Relaxed structures from a DFT study of these cases:
- the sublimation Ga2(C6H14N3)2(Et)4(s) → Ga2(C6H14N3)2(Et)4(g); molecular crystal, 1 formula unit per primitive cell
- the sublimation 1/2 Ga2(C6H14N3)2(Et)4(s) → GaC10H24N3(g); molecular crystal, 1 formula unit per primitive cell
- solid Ga2(C6H14N3)2(Et)4; molecular crystal, 1 formula unit per primitive cell
- gaseous Ga2(C6H14N3)2(Et)4; 1 formula unit per primitive cell
- gaseous GaC10H24N3, the monomer of Ga2(C6H14N3)2(Et)4; 1 formula unit per primitive cell

They can include metastable forms, forms that only their symmetry keeps from distorting, and reference structures, such as a clean host or a free molecule. Many lattices were held, and may come from another functional.

The crystal (GaC10H24N3), relaxed in rev-vdW-DF2 with the lattice free:
{"group": "P-1", "cell": {"a": 8.471, "b": 9.24, "c": 9.609, "alpha": 69.53, "beta": 64.43, "gamma": 72.2}, "sites": [["C", "2i", 0.1342, 0.6388, 0.28], ["C", "2i", 0.1579, 0.9541, 0.8238], ["C", "2i", 0.1644, 0.9064, 0.5895], ["C", "2i", 0.2132, 0.358, 0.0249], ["C", "2i", 0.2609, 0.3528, 0.8533], ["C", "2i", 0.3332, 0.6305, 0.1792], ["C", "2i", 0.3354, 0.7228, 0.7394], ["C", "2i", 0.358, 0.6826, 0.4917], ["C", "2i", 0.3698, 0.9575, 0.3133], ["C", "2i", 0.3751, 0.2879, 0.4747], ["Ga", "2i", 0.4963, 0.5969, 0.2933], ["H", "2i", 0.042, 0.8943, 0.904], ["H", "2i", 0.0519, 0.8405, 0.664], ["H", "2i", 0.0519, 0.6735, 0.2062], ["H", "2i", 0.0865, 0.3177, 0.1073], ["H", "2i", 0.087, 0.7246, 0.3522], ["H", "2i", 0.1043, 0.5247, 0.3639], ["H", "2i", 0.1068, 0.0799, 0.7837], ["H", "2i", 0.1072, 0.0318, 0.5536], ["H", "2i", 0.1564, 0.4311, 0.8077], ["H", "2i", 0.1987, 0.4776, 0.0335], ["H", "2i", 0.2235, 0.657, 0.809], ["H", "2i", 0.2378, 0.9407, 0.8942], ["H", "2i", 0.2483, 0.6152, 0.5669], ["H", "2i", 0.261, 0.2336, 0.8521], ["H", "2i", 0.2735, 0.0626, 0.2828], ["H", "2i", 0.2848, 0.3453, 0.571], ["H", "2i", 0.3132, 0.3168, 0.386], ["H", "2i", 0.317, 0.283, 0.0727], ["H", "2i", 0.3541, 0.7434, 0.0879], ["H", "2i", 0.3807, 0.5413, 0.1108], ["H", "2i", 0.3968, 0.1596, 0.5236], ["H", "2i", 0.4079, 0.707, 0.817], ["H", "2i", 0.438, 0.9067, 0.2095], ["H", "2i", 0.4695, 0.9962, 0.3316], ["N", "2i", 0.2683, 0.8898, 0.6859], ["N", "2i", 0.2717, 0.8452, 0.451], ["N", "2i", 0.4553, 0.6518, 0.6043]]}

A free molecule (20 C, 2 Ga, 48 H and 6 N atoms), relaxed in rev-vdW-DF2:
76
pbc="F F F"
H -4.399 -2.174 -3.127
H -3.856 -3.579 -2.154
H -3.411 -3.452 -3.886
H 4.399 2.174 3.127
H 3.856 3.579 2.154
H 3.411 3.452 3.886
H -0.085 1.203 4.11
H -1.62 1.336 3.204
H -0.954 2.761 4.025
H 0.085 -1.203 -4.11
H 1.62 -1.336 -3.204
H 0.954 -2.761 -4.025
H 1.385 3.668 1.548
H 1.091 3.669 3.325
H -1.385 -3.668 -1.548
H -1.091 -3.669 -3.325
H -1.943 3.565 0.858
H -3.453 3.895 -0.026
H -2.063 3.186 -0.865
H -4.178 -0.416 2.544
H -3.999 -2.169 2.76
H -4.244 -1.487 1.14
H 1.943 -3.565 -0.858
H 3.453 -3.895 0.026
H 2.063 -3.186 0.865
H 4.178 0.416 -2.544
H 3.999 2.169 -2.76
H 4.244 1.487 -1.14
H -2.187 1.221 -2.118
H -0.404 1.232 -1.978
H -1.206 0.189 -3.197
H 2.187 -1.221 2.118
H 0.404 -1.232 1.978
H 1.206 -0.189 3.197
H -3.427 -0.697 -1.553
H -2.674 -1.992 -0.557
H 3.427 0.697 1.553
H 2.674 1.992 0.557
H -3.822 1.396 -0.32
H -3.716 1.818 1.376
H -1.784 -2.111 1.537
H -1.747 -1.032 2.921
H 3.822 -1.396 0.32
H 3.716 -1.818 -1.376
H 1.784 2.111 -1.537
H 1.747 1.032 -2.921
H 0.282 1.972 0.215
H -0.282 -1.972 -0.215
N -2.353 -2.127 -2.653
N 2.353 2.127 2.653
N -0.01 2.268 2.222
N 0.01 -2.268 -2.222
C -3.563 -2.872 -2.964
C 3.563 2.872 2.964
C -0.685 1.86 3.448
C 0.685 -1.86 -3.448
C 1.2 3.019 2.441
C -1.2 -3.019 -2.441
C -2.624 3.175 0.085
C -3.732 -1.322 2.103
C 2.624 -3.175 -0.085
C 3.732 1.322 -2.103
C -1.279 0.604 -2.183
C 1.279 -0.604 2.183
C -2.533 -1.334 -1.444
C 2.533 1.334 1.444
C -3.117 1.767 0.448
C -2.214 -1.172 1.93
C 3.117 -1.767 -0.448
C 2.214 1.172 -1.93
C 0.098 1.343 1.11
C -0.098 -1.343 -1.11
N -1.357 -0.473 -1.168
N 1.357 0.473 1.168
Ga -1.691 0.394 0.773
Ga 1.691 -0.394 -0.773

A free molecule (10 C, 1 Ga, 24 H and 3 N atoms), relaxed in rev-vdW-DF2:
38
pbc="F F F"
H -3.204 -3.793 0.422
H -1.827 -4.096 1.531
H -3.223 -3.108 2.071
H -2.431 0.721 0.719
H -1.01 1.793 0.906
H -1.793 1.107 2.344
H -1.818 -0.968 -2.693
H -1.114 0.552 -2.098
H -2.484 -0.2 -1.225
H -0.307 -2.152 2.036
H -1.771 -1.294 2.63
H -1.729 -2.905 -1.229
H -0.275 -3.057 -0.181
H 0.999 -1.138 0.311
H 1.57 0.923 2.549
H 2.997 1.942 2.884
H 3.153 0.479 1.895
H 2.642 3.467 -2.211
H 2.642 2.823 -3.865
H 3.526 1.979 -2.581
H 3.126 2.549 0.403
H 1.59 3.041 1.097
H 1.297 0.801 -3.091
H 0.439 2.29 -2.725
N -1.972 -2.119 0.706
N -0.565 -0.226 1.279
N -0.562 -1.167 -1.022
Ga 1.197 1.178 -0.568
C -2.58 -3.338 1.207
C -1.505 0.89 1.301
C -1.551 -0.406 -1.783
C -1.145 -1.472 1.74
C -1.122 -2.386 -0.468
C 0.173 -0.446 0.027
C 2.493 1.335 2.113
C 2.602 2.537 -2.801
C 2.197 2.15 0.846
C 1.35 1.714 -2.474

A free molecule (10 C, 1 Ga, 24 H and 3 N atoms), relaxed in rev-vdW-DF2:
38
pbc="F F F"
H -3.66 -0.319 -3.018
H -2.327 -1.331 -3.66
H -3.506 -2.02 -2.498
H -2.139 -0.955 1.189
H -0.569 -1.136 2.031
H -1.386 -2.566 1.364
H -1.857 2.621 -0.223
H -0.85 1.96 1.084
H -2.324 1.086 0.564
H -0.463 -1.927 -2.06
H -1.737 -2.667 -1.029
H -2.098 1.316 -2.248
H -0.669 0.35 -2.757
H 0.951 -0.258 -1.127
H 2.787 2.792 -0.708
H 2.273 4.256 0.148
H 1.063 3.123 -0.512
H 3.241 -2.209 0.822
H 1.587 -2.654 1.256
H 2.933 -3.012 2.372
H 1.339 2.874 2.036
H 3.03 2.458 1.803
H 3.299 -0.502 2.709
H 1.689 -0.991 3.219
N -2.141 -0.69 -1.619
N -0.413 -1.358 -0.053
N -0.628 1.009 -0.777
Ga 1.521 0.497 1.173
C -2.941 -1.11 -2.755
C -1.174 -1.498 1.185
C -1.463 1.686 0.211
C -1.18 -1.735 -1.224
C -1.387 0.539 -1.92
C 0.248 -0.064 -0.283
C 2.037 3.189 -0.005
C 2.532 -2.267 1.664
C 2.04 2.409 1.317
C 2.34 -0.896 2.329
